Relaxed structures from a DFT study of Se on Ga's site in free-standing monolayer GaSe

They can include metastable forms and reference structures, such as a clean host or a free molecule. Learned potentials proposed many of the starting structures, and made any amorphous part.

A slab (Ga71Se73, charge +1), relaxed in HSE06:
144
Lattice="22.6561 0 0 -11.328 19.6207 0 0 0 21" pbc="T T F"
Se 3.773 2.236 8.068
Se 7.553 2.182 8.116
Se 11.328 2.179 8.116
Se 15.103 2.182 8.117
Se 18.883 2.236 8.069
Se 0 2.328 8.104
Se 9.44 5.444 8.111
Se 13.216 5.444 8.111
Se -1.887 5.473 8.124
Se 1.887 5.474 8.124
Se 5.665 5.462 8.109
Se 16.992 5.462 8.11
Se -3.773 8.732 8.105
Se 0 8.732 8.12
Se 3.773 8.732 8.105
Se 7.55 8.713 8.107
Se 11.328 8.706 8.11
Se 15.106 8.713 8.107
Se -5.659 11.984 8.111
Se -1.886 12 8.112
Se 1.887 12 8.113
Se 5.659 11.984 8.111
Se 9.434 11.969 8.113
Se 13.222 11.969 8.113
Se -7.536 15.231 8.078
Se 7.536 15.231 8.078
Se 11.328 15.218 8.1
Se -3.775 15.265 8.115
Se 0 15.269 8.109
Se 3.776 15.265 8.116
Se -9.362 18.464 8.112
Se -5.646 18.524 8.086
Se -1.885 18.537 8.119
Se 1.886 18.537 8.12
Se 5.646 18.524 8.087
Se 9.363 18.464 8.113
Ga 0 0.066 8.678
Ga 3.849 0.078 9.193
Ga 18.808 0.078 9.194
Ga 7.561 0.006 9.267
Ga 11.328 0.008 9.278
Ga 15.095 0.006 9.268
Ga 1.959 3.34 9.349
Ga 5.677 3.293 9.263
Ga 9.446 3.272 9.271
Ga 13.211 3.272 9.272
Ga 16.979 3.293 9.264
Ga 20.698 3.34 9.349
Ga 7.557 6.538 9.267
Ga 11.328 6.528 9.268
Ga 15.1 6.538 9.267
Ga -3.783 6.564 9.272
Ga 0 6.564 9.296
Ga 3.783 6.564 9.272
Ga -1.889 9.821 9.271
Ga 1.889 9.821 9.271
Ga 5.663 9.8 9.265
Ga 9.438 9.782 9.267
Ga 13.218 9.782 9.267
Ga 16.994 9.8 9.265
Ga 11.328 13.022 9.267
Ga -3.773 13.079 9.267
Ga 0 13.089 9.269
Ga 3.773 13.079 9.267
Ga 7.542 13.054 9.264
Ga 15.114 13.054 9.264
Ga 9.427 16.223 9.271
Ga 13.229 16.224 9.271
Ga -5.667 16.341 9.255
Ga 5.668 16.341 9.256
Ga -1.882 16.355 9.269
Ga 1.883 16.355 9.269
Se 11.328 18.591 11.102
Ga 3.843 0.12 11.631
Ga 18.813 0.12 11.631
Ga 7.543 0.011 11.728
Ga 11.328 0.009 11.736
Ga 15.114 0.011 11.729
Ga 5.654 3.287 11.725
Ga 9.441 3.269 11.729
Ga 13.215 3.269 11.729
Ga 17.002 3.287 11.725
Ga 7.552 6.533 11.724
Ga 11.328 6.524 11.726
Ga 15.104 6.533 11.724
Ga -3.766 6.557 11.728
Ga 3.766 6.557 11.728
Ga -1.889 9.824 11.728
Ga 1.89 9.824 11.728
Ga 5.659 9.796 11.721
Ga 9.437 9.776 11.723
Ga 13.219 9.776 11.723
Ga 16.997 9.796 11.721
Ga 7.536 13.035 11.727
Ga 11.328 13.014 11.726
Ga 15.12 13.036 11.727
Ga -3.774 13.082 11.723
Ga 0 13.093 11.725
Ga 3.774 13.082 11.724
Ga 9.376 16.162 11.725
Ga 13.281 16.163 11.725
Ga -5.668 16.34 11.714
Ga 5.668 16.34 11.715
Ga -1.883 16.358 11.724
Ga 1.884 16.358 11.724
Ga -1.794 3.275 11.805
Ga 1.794 3.274 11.805
Ga 0 6.56 11.755
Se -9.526 18.521 12.634
Se 9.527 18.521 12.633
Se 0 2.179 12.89
Se 3.765 2.194 12.886
Se 7.539 2.183 12.876
Se 11.328 2.182 12.889
Se 15.117 2.183 12.876
Se 18.891 2.194 12.886
Se 9.437 5.443 12.883
Se 13.219 5.444 12.883
Se -1.9 5.491 12.895
Se 1.9 5.491 12.895
Se 5.659 5.456 12.876
Se 16.998 5.456 12.876
Se -3.776 8.734 12.884
Se 3.777 8.734 12.884
Se 7.547 8.709 12.881
Se 11.328 8.703 12.882
Se 15.109 8.709 12.881
Se 0 8.751 12.886
Se -5.654 11.975 12.88
Se -1.888 12.008 12.881
Se 1.889 12.008 12.881
Se 5.654 11.975 12.88
Se 9.433 11.961 12.879
Se 13.223 11.961 12.879
Se -7.503 15.205 12.931
Se 7.503 15.205 12.932
Se 11.328 15.212 12.884
Se -3.781 15.274 12.87
Se 0 15.274 12.884
Se 3.781 15.274 12.871
Se -5.733 18.533 12.857
Se -1.903 18.536 12.882
Se 1.903 18.536 12.883
Se 5.734 18.533 12.858

A slab (Ga71Se73, charge +1), relaxed in HSE06:
144
Lattice="22.6561 0 0 -11.328 19.6207 0 0 0 21" pbc="T T F"
Se 3.785 2.187 8.086
Se 7.553 2.181 8.101
Se 11.328 2.182 8.088
Se 15.102 2.181 8.103
Se 18.871 2.187 8.089
Se 9.441 5.45 8.087
Se 13.215 5.449 8.087
Se -1.887 5.458 8.095
Se 1.886 5.459 8.093
Se 5.666 5.451 8.101
Se 16.99 5.45 8.102
Se -3.776 8.723 8.087
Se 0 8.716 8.105
Se 3.776 8.724 8.087
Se 7.553 8.718 8.085
Se 11.328 8.717 8.085
Se 15.103 8.717 8.085
Se -5.661 11.987 8.085
Se -1.887 11.991 8.09
Se 1.887 11.991 8.09
Se 5.66 11.987 8.086
Se 9.439 11.985 8.097
Se 13.216 11.985 8.097
Se 11.328 15.245 8.079
Se -7.544 15.255 8.087
Se -3.779 15.263 8.102
Se 0 15.26 8.09
Se 3.779 15.263 8.104
Se 7.543 15.256 8.089
Se -5.658 18.526 8.09
Se -1.885 18.53 8.088
Se 1.885 18.53 8.089
Se 5.658 18.526 8.093
Se 0 2.157 8.344
Se -9.459 18.54 8.337
Se 9.459 18.54 8.337
Ga 7.568 0 9.248
Ga 11.328 0.005 9.244
Ga 9.448 3.276 9.247
Ga 13.207 3.276 9.248
Ga 7.562 6.543 9.246
Ga 11.328 6.539 9.243
Ga 15.094 6.543 9.246
Ga -3.785 6.555 9.25
Ga 3.785 6.556 9.249
Ga -1.892 9.815 9.248
Ga 1.892 9.815 9.249
Ga 5.668 9.807 9.241
Ga 9.441 9.797 9.244
Ga 13.215 9.797 9.244
Ga 16.987 9.807 9.241
Ga -7.544 13.064 9.245
Ga -3.775 13.075 9.246
Ga 0 13.081 9.246
Ga 3.775 13.075 9.247
Ga 7.544 13.064 9.246
Ga -1.883 16.352 9.248
Ga 1.882 16.352 9.248
Ga 3.865 0.047 9.282
Ga 15.088 0.001 9.25
Ga 18.791 0.046 9.285
Ga 1.974 3.327 9.288
Ga 5.678 3.279 9.258
Ga 16.977 3.279 9.26
Ga 20.682 3.327 9.291
Ga 0 6.545 9.264
Ga 11.328 13.06 9.253
Ga 9.436 16.245 9.279
Ga 13.22 16.245 9.278
Ga -5.661 16.348 9.258
Ga 5.661 16.348 9.261
Ga -11.328 19.617 9.425
Ga 7.591 0.001 11.708
Ga 11.328 0.006 11.7
Ga 15.065 0.001 11.71
Ga 18.734 0.048 11.718
Ga 3.924 0.05 11.716
Ga 5.683 3.282 11.722
Ga 9.45 3.278 11.703
Ga 13.205 3.278 11.704
Ga 16.973 3.281 11.724
Ga 2.001 3.381 11.722
Ga 20.655 3.38 11.724
Ga 7.565 6.544 11.702
Ga 11.328 6.539 11.701
Ga 15.091 6.544 11.703
Ga -3.798 6.577 11.709
Ga 0 6.56 11.724
Ga 3.798 6.578 11.708
Ga -1.894 9.82 11.705
Ga 1.893 9.82 11.705
Ga 5.669 9.808 11.698
Ga 9.442 9.794 11.701
Ga 13.214 9.794 11.7
Ga 16.986 9.808 11.698
Ga 7.533 13.042 11.706
Ga 15.123 13.043 11.705
Ga -3.772 13.072 11.703
Ga 0 13.081 11.703
Ga 3.771 13.072 11.704
Ga 11.328 13.053 11.717
Ga 9.407 16.189 11.712
Ga 13.247 16.188 11.711
Ga -5.65 16.341 11.717
Ga 5.65 16.341 11.72
Ga -1.879 16.351 11.704
Ga 1.878 16.351 11.705
Se -11.327 19.618 12.128
Se -9.195 18.379 12.84
Se 9.193 18.376 12.843
Se 3.798 2.194 12.919
Se 7.566 2.182 12.861
Se 11.328 2.181 12.861
Se 15.089 2.182 12.863
Se 18.858 2.193 12.921
Se 0.002 2.487 12.856
Se -1.914 5.519 12.902
Se 1.914 5.519 12.9
Se 5.673 5.463 12.861
Se 9.444 5.452 12.861
Se 13.212 5.452 12.862
Se 16.983 5.462 12.862
Se -3.785 8.741 12.866
Se 0 8.738 12.861
Se 3.785 8.741 12.866
Se 7.553 8.719 12.859
Se 11.328 8.714 12.86
Se 15.103 8.719 12.859
Se -5.653 11.975 12.863
Se -1.886 11.994 12.862
Se 1.885 11.994 12.862
Se 5.653 11.975 12.864
Se 9.434 11.974 12.858
Se 13.222 11.974 12.857
Se -7.511 15.208 12.895
Se 7.511 15.206 12.896
Se 11.328 15.227 12.916
Se -3.765 15.254 12.858
Se -0.001 15.258 12.862
Se 3.764 15.253 12.859
Se -5.603 18.519 12.896
Se -1.87 18.528 12.865
Se 1.869 18.528 12.866
Se 5.602 18.519 12.899

A slab (Ga71Se73, charge +1, net moment 2 μB), relaxed in HSE06:
144
Lattice="22.6561 0 0 -11.328 19.6207 0 0 0 21" pbc="T T F"
Se -7.523 15.219 8.023
Se -9.32 18.462 7.99
Se -5.613 18.526 8.023
Se 0.008 2.215 8.139
Se 3.779 2.226 8.056
Se 7.565 2.189 8.08
Se 11.342 2.182 8.097
Se 15.117 2.179 8.122
Se -1.881 5.428 8.147
Se 13.225 5.445 8.103
Se 16.999 5.439 8.122
Se 1.886 5.454 8.119
Se 5.67 5.464 8.086
Se 9.448 5.452 8.088
Se -3.769 8.704 8.106
Se 0 8.712 8.11
Se 3.774 8.724 8.093
Se 7.553 8.72 8.088
Se 11.33 8.712 8.088
Se 15.109 8.708 8.097
Se -5.653 11.968 8.08
Se -1.881 11.982 8.091
Se 1.89 11.989 8.099
Se 5.66 11.99 8.093
Se 9.432 11.978 8.085
Se 13.215 11.975 8.079
Se 11.29 15.236 8.057
Se -3.759 15.251 8.068
Se 0.011 15.259 8.091
Se 3.783 15.265 8.109
Se 7.548 15.261 8.119
Se -1.864 18.533 8.079
Se 1.905 18.532 8.105
Se 5.686 18.536 8.147
Se 9.415 18.507 8.138
Se 18.889 2.175 8.164
Ga -11.225 19.561 8.908
Ga 3.863 0.037 9.143
Ga 13.228 16.257 9.144
Ga 7.582 0.005 9.22
Ga 11.342 0.004 9.25
Ga 5.688 3.29 9.232
Ga 9.455 3.277 9.243
Ga 7.564 6.545 9.244
Ga 11.334 6.537 9.25
Ga 5.666 9.809 9.245
Ga 9.442 9.798 9.244
Ga 13.217 9.794 9.243
Ga 11.323 13.049 9.232
Ga -3.771 13.071 9.233
Ga 0.001 13.08 9.248
Ga 15.114 13.052 9.22
Ga -5.651 16.343 9.19
Ga -1.877 16.351 9.233
Ga 15.102 0.005 9.278
Ga 18.862 0.018 9.334
Ga 1.927 3.295 9.287
Ga 13.22 3.272 9.264
Ga 16.98 3.277 9.297
Ga 20.743 3.277 9.335
Ga 0.003 6.549 9.283
Ga 15.104 6.536 9.264
Ga 18.875 6.54 9.279
Ga 3.79 6.554 9.252
Ga -1.887 9.809 9.258
Ga 1.889 9.812 9.256
Ga 16.996 9.796 9.25
Ga 3.775 13.078 9.255
Ga 7.547 13.062 9.251
Ga 5.658 16.344 9.283
Ga 9.438 16.305 9.288
Ga 1.89 16.351 9.258
Se -11.205 19.546 11.429
Ga 3.888 0.081 11.585
Ga 13.203 16.214 11.585
Ga -5.664 16.35 11.646
Ga 7.566 0.011 11.679
Ga 11.323 0.005 11.707
Ga 15.076 0.005 11.734
Ga 1.894 3.326 11.745
Ga 5.681 3.292 11.691
Ga 9.449 3.277 11.7
Ga 13.213 3.274 11.721
Ga 7.563 6.544 11.7
Ga 11.331 6.538 11.707
Ga 15.099 6.541 11.721
Ga 0.001 6.565 11.738
Ga 3.795 6.567 11.707
Ga 18.862 6.562 11.735
Ga -1.895 9.821 11.715
Ga 1.888 9.818 11.712
Ga 5.666 9.809 11.702
Ga 9.443 9.799 11.7
Ga 13.215 9.8 11.7
Ga 16.985 9.812 11.707
Ga -3.781 13.082 11.689
Ga -0.007 13.084 11.704
Ga 3.769 13.076 11.712
Ga 7.538 13.05 11.707
Ga 11.317 13.055 11.691
Ga 15.101 13.063 11.679
Ga 5.643 16.337 11.738
Ga 9.394 16.317 11.745
Ga -1.892 16.354 11.688
Ga 1.876 16.351 11.715
Ga -1.902 3.311 11.792
Ga 16.981 3.276 11.754
Ga 7.51 19.612 11.791
Se -9.436 18.529 12.598
Se 3.786 2.176 12.842
Se 7.551 2.18 12.843
Se -5.673 12.003 12.849
Se 13.215 11.992 12.843
Se -7.561 15.278 12.816
Se -3.798 15.273 12.828
Se 11.337 15.254 12.842
Se -5.684 18.53 12.815
Se -1.903 18.532 12.849
Se 11.321 2.18 12.865
Se 15.091 2.181 12.893
Se 18.873 2.184 12.921
Se 9.442 5.45 12.859
Se -1.898 5.496 12.906
Se 1.912 5.496 12.885
Se 5.672 5.455 12.857
Se 13.212 5.453 12.873
Se 16.985 5.461 12.893
Se -3.785 8.742 12.877
Se -0.003 8.742 12.878
Se 3.781 8.733 12.866
Se 7.554 8.719 12.857
Se 11.329 8.719 12.859
Se 15.1 8.726 12.865
Se -1.9 12.004 12.859
Se 1.879 11.996 12.865
Se 5.655 11.979 12.866
Se 9.44 11.981 12.857
Se 7.524 15.217 12.885
Se -0.018 15.264 12.859
Se 3.755 15.252 12.878
Se 1.865 18.528 12.876
Se 5.62 18.517 12.905
Se 0.017 2.373 13.009
Se 9.279 18.419 13.01

A slab (Ga71Se73, net moment 1 μB), relaxed in HSE06:
144
Lattice="22.6561 0 0 -11.328 19.6207 0 0 0 21" pbc="T T F"
Se 0.006 2.345 7.745
Se 3.828 2.167 7.85
Se 1.914 5.519 7.83
Se 7.583 2.181 7.897
Se 11.347 2.179 7.928
Se 15.111 2.171 7.95
Se 16.987 5.437 7.941
Se -1.914 5.488 7.868
Se 5.688 5.469 7.89
Se 9.458 5.461 7.918
Se 13.222 5.452 7.937
Se -3.793 8.735 7.926
Se -0.003 8.746 7.899
Se 7.568 8.744 7.932
Se 11.332 8.736 7.948
Se 15.097 8.728 7.947
Se 3.794 8.755 7.904
Se -5.681 12.005 7.949
Se -1.895 12.001 7.929
Se 1.896 12.009 7.935
Se -3.781 15.261 7.938
Se 0.009 15.264 7.944
Se -9.384 18.518 7.9
Se -5.643 18.523 7.923
Se -1.871 18.525 7.92
Se 1.907 18.523 7.944
Se 18.857 2.105 7.995
Se 5.678 12.022 7.952
Se 9.448 12.017 7.978
Se 13.199 12.014 7.977
Se -7.578 15.279 7.981
Se 3.801 15.275 7.983
Se 9.447 18.536 8.034
Se 7.596 15.312 8.095
Se 11.285 15.301 8.083
Se 5.712 18.535 8.069
Ga 0.07 0.17 8.75
Ga 1.953 3.329 8.922
Ga 5.697 3.283 9.03
Ga 20.731 3.308 8.997
Ga 0 6.554 9.013
Ga 3.799 6.57 9.031
Ga 3.813 0.012 9.07
Ga 7.576 0.004 9.064
Ga 15.1 0.001 9.133
Ga 9.46 3.277 9.067
Ga 13.227 3.27 9.094
Ga 16.984 3.262 9.116
Ga 11.337 6.549 9.088
Ga 15.103 6.542 9.094
Ga 7.571 6.556 9.065
Ga 18.866 6.555 9.071
Ga -1.895 9.819 9.07
Ga 1.894 9.823 9.063
Ga 5.677 9.834 9.083
Ga 9.448 9.828 9.108
Ga 13.214 9.822 9.111
Ga 16.982 9.822 9.095
Ga -3.781 13.083 9.093
Ga -0.001 13.083 9.088
Ga 3.783 13.09 9.114
Ga 15.094 13.088 9.123
Ga -5.661 16.352 9.101
Ga -1.885 16.351 9.086
Ga 1.896 16.352 9.114
Ga 0.014 19.617 9.082
Ga 7.558 13.084 9.153
Ga 11.321 13.087 9.171
Ga 5.661 16.351 9.21
Ga 13.205 16.362 9.174
Ga 9.452 16.399 9.344
Ga 7.588 19.599 9.304
Se 22.544 0.143 11.184
Ga 2 3.315 11.363
Ga 20.683 3.299 11.442
Ga 7.568 0.002 11.519
Ga 5.692 3.273 11.488
Ga 9.452 3.276 11.523
Ga -0.001 6.534 11.469
Ga 3.788 6.539 11.489
Ga 7.563 6.545 11.52
Ga 11.334 6.544 11.544
Ga 18.871 6.535 11.53
Ga -1.893 9.802 11.525
Ga 1.884 9.799 11.518
Ga 5.655 9.797 11.539
Ga -3.779 13.073 11.549
Ga -0.01 13.07 11.544
Ga -1.893 16.347 11.542
Ga -7.536 19.595 11.529
Ga -0.01 19.615 11.538
Ga 16.991 3.247 11.572
Ga 13.223 3.27 11.55
Ga 15.106 6.538 11.551
Ga 9.443 9.816 11.565
Ga 13.216 9.815 11.568
Ga 16.99 9.806 11.551
Ga 7.52 13.043 11.602
Ga 3.763 13.066 11.572
Ga 11.316 13.092 11.626
Ga 15.102 13.072 11.579
Ga -5.658 16.347 11.557
Ga 1.873 16.342 11.572
Ga -9.437 16.36 11.634
Ga 3.733 19.607 11.582
Ga 5.634 16.334 11.663
Ga 9.37 16.453 11.83
Ga 7.616 19.487 11.789
Se 0.05 2.156 12.399
Se 3.781 2.196 12.617
Se 1.882 5.42 12.614
Se 5.663 5.444 12.65
Se 7.556 2.186 12.665
Se 11.323 2.18 12.687
Se 15.093 2.182 12.724
Se 18.91 2.195 12.713
Se -1.864 5.434 12.651
Se 9.439 5.45 12.683
Se 16.999 5.448 12.699
Se 13.216 5.451 12.701
Se -3.769 8.707 12.689
Se -0.002 8.689 12.655
Se 3.761 8.689 12.671
Se 7.545 8.708 12.692
Se 11.329 8.713 12.711
Se 15.109 8.714 12.708
Se 5.625 11.938 12.73
Se -5.656 11.979 12.713
Se -1.893 11.971 12.693
Se 1.865 11.96 12.696
Se 13.223 11.981 12.742
Se -0.023 15.245 12.703
Se -7.527 15.251 12.731
Se -3.773 15.254 12.702
Se -5.636 18.542 12.685
Se -1.897 18.531 12.69
Se 1.836 18.523 12.724
Se 9.429 11.969 12.752
Se 3.721 15.225 12.755
Se 7.483 15.162 12.792
Se 11.343 15.259 12.789
Se -9.318 18.512 12.789
Se 5.549 18.527 12.779
Se 9.098 18.335 13.255

A slab (Ga71Se73, net moment 1 μB), relaxed in HSE06:
144
Lattice="22.6561 0 0 -11.328 19.6207 0 0 0 21" pbc="T T F"
Se 9.299 18.455 7.924
Se 5.608 18.519 8.043
Se -0.019 2.249 8.136
Se 11.312 2.182 8.127
Se 15.089 2.19 8.098
Se 18.883 2.248 8.065
Se 9.43 5.445 8.134
Se -1.886 5.46 8.147
Se 13.207 5.455 8.115
Se 16.985 5.473 8.103
Se -3.774 8.734 8.115
Se 0.001 8.713 8.141
Se 3.767 8.705 8.131
Se 7.548 8.709 8.129
Se 11.326 8.718 8.125
Se 15.101 8.729 8.12
Se -5.661 11.996 8.134
Se -1.889 11.994 8.134
Se 1.882 11.983 8.124
Se 5.656 11.971 8.116
Se 9.444 11.983 8.122
Se 13.222 11.992 8.134
Se 7.529 15.219 8.055
Se -0.011 15.261 8.124
Se 3.759 15.251 8.101
Se -1.903 18.533 8.142
Se 1.864 18.533 8.109
Se 3.753 2.181 8.206
Se 7.534 2.178 8.158
Se 1.878 5.422 8.184
Se 5.654 5.438 8.151
Se -7.543 15.26 8.157
Se -3.783 15.269 8.156
Se 11.361 15.263 8.154
Se -9.399 18.504 8.16
Se -5.684 18.534 8.197
Ga 11.2 19.602 8.85
Ga 18.815 0.043 9.119
Ga 15.083 0.007 9.242
Ga 16.976 3.293 9.244
Ga 5.663 16.339 9.219
Ga 9.41 16.314 9.213
Ga 7.553 0.004 9.318
Ga 11.318 0.004 9.282
Ga 5.66 3.274 9.332
Ga 9.43 3.27 9.294
Ga 13.205 3.276 9.266
Ga -0.003 6.543 9.324
Ga 3.771 6.536 9.31
Ga 7.544 6.533 9.292
Ga 11.321 6.538 9.278
Ga 15.097 6.547 9.267
Ga -3.784 6.558 9.275
Ga -5.661 9.81 9.277
Ga -1.887 9.81 9.286
Ga 1.886 9.805 9.289
Ga 5.655 9.793 9.279
Ga 9.436 9.8 9.278
Ga 13.214 9.808 9.28
Ga -7.544 13.074 9.299
Ga -3.774 13.08 9.295
Ga 0 13.081 9.282
Ga 3.771 13.072 9.265
Ga 7.542 13.064 9.259
Ga 11.329 13.063 9.287
Ga -5.666 16.343 9.333
Ga -1.887 16.353 9.296
Ga 1.88 16.352 9.263
Ga 3.784 0.027 9.378
Ga 1.892 3.273 9.419
Ga 20.729 3.307 9.358
Ga -9.42 16.322 9.364
Se 11.358 18.748 11.147
Ga 18.832 0.095 11.562
Ga 11.346 0.005 11.738
Ga 15.12 0.012 11.7
Ga 13.216 3.272 11.722
Ga 16.997 3.29 11.702
Ga 7.546 6.534 11.749
Ga 11.326 6.536 11.735
Ga 15.103 6.541 11.723
Ga -3.77 6.558 11.729
Ga -5.655 9.802 11.732
Ga -1.883 9.812 11.743
Ga 1.892 9.815 11.746
Ga 5.66 9.803 11.734
Ga 9.438 9.8 11.734
Ga 13.216 9.803 11.737
Ga 0.01 13.085 11.738
Ga 3.781 13.082 11.721
Ga 7.547 13.062 11.719
Ga 11.333 13.066 11.741
Ga 5.677 16.344 11.677
Ga 9.394 16.262 11.665
Ga 1.896 16.356 11.717
Ga 3.812 0.001 11.836
Ga 7.583 0.003 11.773
Ga -1.786 3.262 11.821
Ga 5.648 3.27 11.788
Ga 9.437 3.27 11.751
Ga 0 6.544 11.782
Ga 3.765 6.547 11.764
Ga -7.528 13.05 11.756
Ga -3.764 13.074 11.751
Ga -9.354 16.305 11.823
Ga -5.645 16.332 11.791
Ga -1.869 16.353 11.752
Ga 1.773 3.232 11.881
Se 9.502 18.58 12.595
Se 18.87 2.174 12.838
Se 5.733 18.539 12.805
Se 7.561 2.183 12.92
Se 11.339 2.183 12.889
Se 15.116 2.182 12.856
Se 13.219 5.448 12.88
Se -1.919 5.492 12.902
Se 1.901 5.487 12.928
Se 5.665 5.461 12.916
Se 9.443 5.452 12.897
Se 16.989 5.455 12.869
Se -3.778 8.73 12.892
Se 0.003 8.744 12.905
Se 3.782 8.737 12.903
Se 7.552 8.722 12.891
Se 11.327 8.716 12.888
Se 15.106 8.717 12.882
Se -5.645 11.966 12.902
Se -1.873 11.994 12.896
Se 1.901 12.004 12.887
Se 5.665 11.99 12.877
Se 9.435 11.985 12.882
Se 13.218 11.98 12.897
Se -3.742 15.25 12.915
Se 7.525 15.241 12.881
Se 0.025 15.266 12.891
Se 3.796 15.277 12.854
Se 11.306 15.265 12.866
Se -5.609 18.516 12.94
Se -1.85 18.53 12.91
Se 1.924 18.535 12.872
Se -0.035 2.246 13.04
Se 3.773 2.187 12.95
Se -7.487 15.183 12.968
Se -9.248 18.417 13.076

A slab (Ga71Se73, net moment 3 μB), relaxed in HSE06:
144
Lattice="22.6561 0 0 -11.328 19.6207 0 0 0 21" pbc="T T F"
Se 0 2.259 8.02
Se -9.371 18.491 8.019
Se 9.372 18.491 8.019
Se 3.771 2.177 8.134
Se 7.55 2.181 8.1
Se 11.328 2.181 8.099
Se 15.106 2.181 8.1
Se 18.886 2.177 8.133
Se -1.89 5.45 8.118
Se 1.89 5.45 8.119
Se 5.664 5.448 8.1
Se 16.992 5.448 8.1
Se 9.44 5.45 8.098
Se 13.216 5.45 8.098
Se -3.776 8.721 8.097
Se 0 8.719 8.101
Se 3.776 8.721 8.097
Se 7.553 8.72 8.099
Se 11.328 8.72 8.098
Se 15.104 8.72 8.099
Se -5.663 11.99 8.097
Se -1.888 11.99 8.099
Se 1.888 11.99 8.099
Se 5.664 11.99 8.096
Se 9.442 11.991 8.1
Se 13.215 11.991 8.1
Se -7.554 15.26 8.119
Se -3.777 15.261 8.101
Se 0 15.261 8.099
Se 3.777 15.261 8.1
Se 7.554 15.259 8.118
Se 11.328 15.266 8.133
Se -5.664 18.533 8.119
Se -1.888 18.53 8.097
Se 1.888 18.53 8.096
Se 5.664 18.533 8.118
Ga 0 -0.001 8.886
Ga 7.56 0.003 9.258
Ga 11.328 -0.001 9.25
Ga 15.096 0.003 9.257
Ga -1.886 3.273 9.284
Ga 1.886 3.273 9.284
Ga 5.673 3.275 9.265
Ga 9.44 3.271 9.253
Ga 13.216 3.271 9.252
Ga 16.984 3.275 9.265
Ga 0 6.546 9.266
Ga 3.783 6.546 9.258
Ga 7.553 6.54 9.253
Ga 11.328 6.54 9.251
Ga 15.104 6.54 9.252
Ga 18.873 6.546 9.258
Ga -5.663 9.811 9.25
Ga -1.889 9.81 9.252
Ga 1.889 9.81 9.252
Ga 5.664 9.811 9.25
Ga 9.441 9.81 9.252
Ga 13.215 9.81 9.252
Ga -3.776 13.08 9.252
Ga 0 13.08 9.251
Ga 3.777 13.08 9.252
Ga 7.551 13.072 9.257
Ga 11.328 13.07 9.265
Ga 15.105 13.072 9.258
Ga -5.659 16.348 9.265
Ga 5.659 16.348 9.265
Ga -9.437 16.352 9.284
Ga -1.888 16.351 9.252
Ga 1.888 16.351 9.252
Ga 9.437 16.351 9.283
Ga -7.552 19.618 9.284
Ga 7.551 19.618 9.283
Se 0.001 0.001 11.291
Ga 7.567 0.002 11.712
Ga 11.328 -0.001 11.707
Ga 15.089 0.002 11.712
Ga -1.861 3.28 11.745
Ga 1.861 3.28 11.745
Ga 5.664 3.27 11.72
Ga 9.439 3.271 11.709
Ga 13.217 3.271 11.709
Ga 16.992 3.27 11.719
Ga 7.553 6.539 11.709
Ga 11.328 6.54 11.707
Ga 15.104 6.539 11.709
Ga -3.785 6.552 11.712
Ga 0 6.551 11.721
Ga 3.785 6.552 11.712
Ga -5.663 9.811 11.707
Ga -1.889 9.812 11.709
Ga 1.889 9.812 11.709
Ga 5.664 9.811 11.707
Ga 9.442 9.81 11.709
Ga 13.215 9.81 11.709
Ga -7.546 13.067 11.712
Ga -3.775 13.078 11.709
Ga 0 13.08 11.707
Ga 3.775 13.078 11.709
Ga 7.546 13.067 11.712
Ga 11.328 13.08 11.72
Ga -5.654 16.345 11.721
Ga 5.655 16.345 11.721
Ga -9.418 16.368 11.744
Ga -1.886 16.351 11.709
Ga 1.886 16.351 11.709
Ga 9.418 16.369 11.743
Ga -7.556 19.592 11.744
Ga 7.557 19.592 11.743
Se 3.771 2.177 12.857
Se 7.556 2.181 12.868
Se 11.328 2.18 12.859
Se 15.101 2.181 12.867
Se 18.885 2.177 12.856
Se -1.9 5.477 12.868
Se 1.9 5.477 12.868
Se 5.667 5.453 12.868
Se 9.442 5.451 12.861
Se 13.215 5.451 12.861
Se 16.99 5.453 12.867
Se -3.779 8.728 12.865
Se 0 8.731 12.867
Se 3.779 8.728 12.865
Se 7.552 8.72 12.859
Se 11.328 8.719 12.861
Se 15.104 8.72 12.859
Se -5.658 11.984 12.865
Se -1.886 11.991 12.861
Se 1.887 11.991 12.861
Se 5.659 11.984 12.865
Se 9.439 11.987 12.867
Se 13.217 11.987 12.868
Se -7.535 15.236 12.868
Se 7.535 15.237 12.868
Se -3.766 15.255 12.867
Se 0 15.259 12.861
Se 3.767 15.255 12.866
Se 11.328 15.266 12.857
Se -5.634 18.528 12.868
Se -1.879 18.529 12.865
Se 1.88 18.529 12.865
Se 5.635 18.528 12.867
Se 0 2.309 12.981
Se -9.329 18.466 12.98
Se 9.329 18.467 12.978
